Relaxed point defects in Cd3BeSe4 (P-43m)

Each is one defect in a periodic cell, named by the atoms that it adds and removes. Nearby atoms may have rearranged, and its site needn't be the most stable one. Unless it was free, the lattice is the bulk crystal's, which may come from another functional.

One interstitial N atom (Be8Cd24NSe32, net moment 1 μB), relaxed in r2SCAN+rVV10 with the lattice free:
65
Lattice="-11.7498 -0.0277 0.0438 -0.0437 -0.0276 11.7498 11.7338 11.7332 11.6782" pbc="T T T"
Se -10.462 1.23 1.371
Cd -0.033 2.884 2.932
Cd -5.754 2.729 3.044
Se -7.237 1.23 4.595
Se -1.352 1.269 4.557
Se 1.163 4.465 4.677
Cd -8.842 2.856 5.917
Cd -2.954 2.909 5.868
Be -0.091 5.832 5.931
Se -10.467 1.241 7.235
Se -4.582 1.28 7.172
Se -7.194 4.497 7.158
Se -1.403 4.53 7.243
Se 1.294 7.153 7.158
Cd 2.948 5.849 8.741
Cd -2.954 -0.015 8.794
Cd -5.883 2.899 8.799
Cd -0.028 2.909 8.794
Cd -0.003 8.768 8.787
Cd -3.035 5.813 8.875
Se 4.572 7.25 10.243
Se -7.195 1.236 10.398
Se -1.332 1.28 10.422
Se 1.335 4.53 10.384
Se -1.308 7.123 10.391
Se 1.31 10.358 10.43
Se -4.644 4.502 10.484
Cd -8.953 2.702 11.638
Cd -2.959 2.899 11.723
Be -0.006 5.817 11.728
Be 5.841 6.002 11.705
Cd 2.966 8.699 11.708
Cd -2.87 8.81 11.678
Be -0.017 11.677 11.721
Be 5.873 11.685 11.673
N 4.739 5.682 12.807
Se -4.559 1.236 13.035
Se -1.318 4.497 13.034
Se 1.298 7.134 13.037
Se -4.447 7.223 13.018
Se 4.555 10.38 12.991
Se -1.314 10.392 13.054
Se 4.071 4.139 13.475
Cd -2.945 5.822 14.642
Cd 5.838 8.699 14.58
Cd 2.915 11.63 14.631
Cd 8.766 11.654 14.64
Cd -0.041 8.731 14.658
Cd 2.656 5.876 14.89
Se 4.509 7.134 16.248
Se 7.116 10.358 16.236
Se -4.587 4.502 16.254
Se -1.362 7.126 16.296
Se 1.276 10.357 16.27
Be -5.931 5.79 17.596
Cd -2.991 8.74 17.593
Cd 2.888 8.731 17.587
Be -0.046 11.667 17.592
Be 5.825 11.677 17.563
Se -4.595 7.095 18.897
Se -1.36 10.353 18.906
Se 4.492 10.392 18.86
Cd 5.868 8.81 20.416
Cd 2.862 11.627 20.53
Se 7.166 10.389 22.086
